Relaxed structures: Fm-3m BaS(100) on Cmce P(010)

3 cells of BaS(100) on 4 of P(010), with [011] along [001]; the film is strained by −0.7% and −3.0% in the plane and +0.9% along its normal. The learned potential PET-MAD placed the film on the substrate, for up to three pairs of terminations. DFT then relaxed up to 6 Å on each side of the interface, with the rest of the substrate held and the rest of the film rigid, and the same atoms of each slab alone.

The interface (18 Ba, 80 P and 18 S atoms), relaxed in r2SCAN+rVV10:
116
Lattice="0 4.4837 0 -13.1486 0 0 0 0 56" pbc="T T F"
P -9.87 0.436 6.704
P -6.582 0.436 6.704
P -3.295 0.436 6.704
P -0.008 0.436 6.704
P -11.513 1.893 6.711
P -8.226 1.893 6.711
P -4.939 1.893 6.711
P -1.651 1.893 6.711
P -11.512 2.674 8.801
P -8.225 2.674 8.801
P -4.938 2.674 8.801
P -1.651 2.674 8.801
P -9.87 4.137 8.796
P -6.583 4.137 8.796
P -3.296 4.137 8.796
P -0.009 4.137 8.796
P -11.505 0.387 12.016
P -8.218 0.387 12.016
P -4.931 0.387 12.016
P -1.644 0.387 12.016
P -9.861 1.855 12.016
P -6.574 1.855 12.016
P -3.287 1.855 12.016
P 0 1.855 12.016
P -9.861 2.629 14.127
P -6.574 2.629 14.127
P -3.287 2.629 14.127
P 0 2.629 14.127
P -11.505 4.097 14.127
P -8.218 4.097 14.127
P -4.931 4.097 14.127
P -1.644 4.097 14.127
P -9.861 0.387 17.346
P -6.574 0.387 17.346
P -3.287 0.387 17.346
P 0 0.387 17.346
P -11.505 1.855 17.346
P -8.218 1.855 17.346
P -4.931 1.855 17.346
P -1.644 1.855 17.346
P -11.505 2.629 19.457
P -8.218 2.629 19.457
P -4.931 2.629 19.457
P -1.644 2.629 19.457
P -9.861 4.097 19.457
P -6.574 4.097 19.457
P -3.287 4.097 19.457
P 0 4.097 19.457
P -11.505 0.387 22.676
P -8.218 0.387 22.676
P -4.931 0.387 22.676
P -1.644 0.387 22.676
P -9.861 1.855 22.676
P -6.574 1.855 22.676
P -3.287 1.855 22.676
P 0 1.855 22.676
P -9.861 2.629 24.787
P -6.574 2.629 24.787
P -3.287 2.629 24.787
P 0 2.629 24.787
P -11.505 4.097 24.787
P -8.218 4.097 24.787
P -4.931 4.097 24.787
P -1.644 4.097 24.787
P -13.145 0.318 28.017
P -9.859 0.292 28.009
P -6.563 0.292 28.009
P -3.277 0.318 28.018
P -11.492 1.783 28.012
P -8.211 1.763 28.016
P -4.93 1.783 28.011
P -1.637 1.8 28
P -11.497 2.545 30.139
P -4.925 2.546 30.138
P -1.636 2.527 30.14
P -8.211 2.563 30.128
P -13.144 4.01 30.132
P -9.854 4.035 30.145
P -6.568 4.036 30.145
P -3.277 4.011 30.133
Ba -8.236 0.996 33.219
Ba -3.851 1.05 33.232
Ba -12.621 1.052 33.231
S -10.428 3.257 33.343
S -6.045 3.254 33.343
S -1.662 3.31 33.349
S -12.618 1.032 36.443
S -8.236 1.03 36.438
S -3.854 1.032 36.443
Ba -10.426 3.271 36.461
Ba -6.046 3.27 36.461
Ba -1.662 3.278 36.464
Ba -12.619 1.031 39.674
Ba -8.236 1.031 39.674
Ba -3.853 1.031 39.674
S -10.428 3.273 39.674
S -6.045 3.273 39.674
S -1.662 3.273 39.674
S -12.619 1.031 42.897
S -8.236 1.031 42.897
S -3.853 1.031 42.897
Ba -10.428 3.273 42.897
Ba -6.045 3.273 42.897
Ba -1.662 3.273 42.897
Ba -12.615 1.035 46.124
Ba -8.232 1.035 46.124
Ba -3.849 1.035 46.124
S -10.425 3.279 46.133
S -6.042 3.279 46.133
S -1.659 3.279 46.133
S -12.616 1.033 49.276
S -8.233 1.033 49.276
S -3.85 1.033 49.276
Ba -10.423 3.273 49.294
Ba -6.04 3.273 49.294
Ba -1.658 3.273 49.294

The strained slab of Fm-3m BaS(100) alone (18 Ba and 18 S atoms), relaxed in r2SCAN+rVV10:
36
Lattice="0 4.4837 0 -13.1486 0 0 0 0 30.24" pbc="T T F"
Ba -12.614 1.028 7.111
Ba -8.231 1.027 7.111
Ba -3.849 1.028 7.112
S -10.423 3.271 7.129
S -6.041 3.272 7.129
S -1.657 3.271 7.128
S -12.62 1.032 10.273
S -8.238 1.032 10.273
S -3.855 1.032 10.274
Ba -10.428 3.272 10.28
Ba -6.045 3.272 10.28
Ba -1.663 3.272 10.279
Ba -12.621 1.027 13.509
Ba -8.238 1.027 13.509
Ba -3.856 1.027 13.509
S -10.43 3.269 13.509
S -6.047 3.269 13.509
S -1.664 3.269 13.509
S -12.621 1.027 16.732
S -8.238 1.027 16.732
S -3.856 1.027 16.732
Ba -10.43 3.269 16.732
Ba -6.047 3.269 16.732
Ba -1.664 3.269 16.732
Ba -12.617 1.031 19.959
Ba -8.234 1.031 19.959
Ba -3.851 1.031 19.959
S -10.427 3.275 19.968
S -6.044 3.275 19.968
S -1.661 3.275 19.968
S -12.618 1.03 23.111
S -8.235 1.03 23.111
S -3.852 1.03 23.111
Ba -10.425 3.269 23.129
Ba -6.043 3.269 23.129
Ba -1.66 3.269 23.129
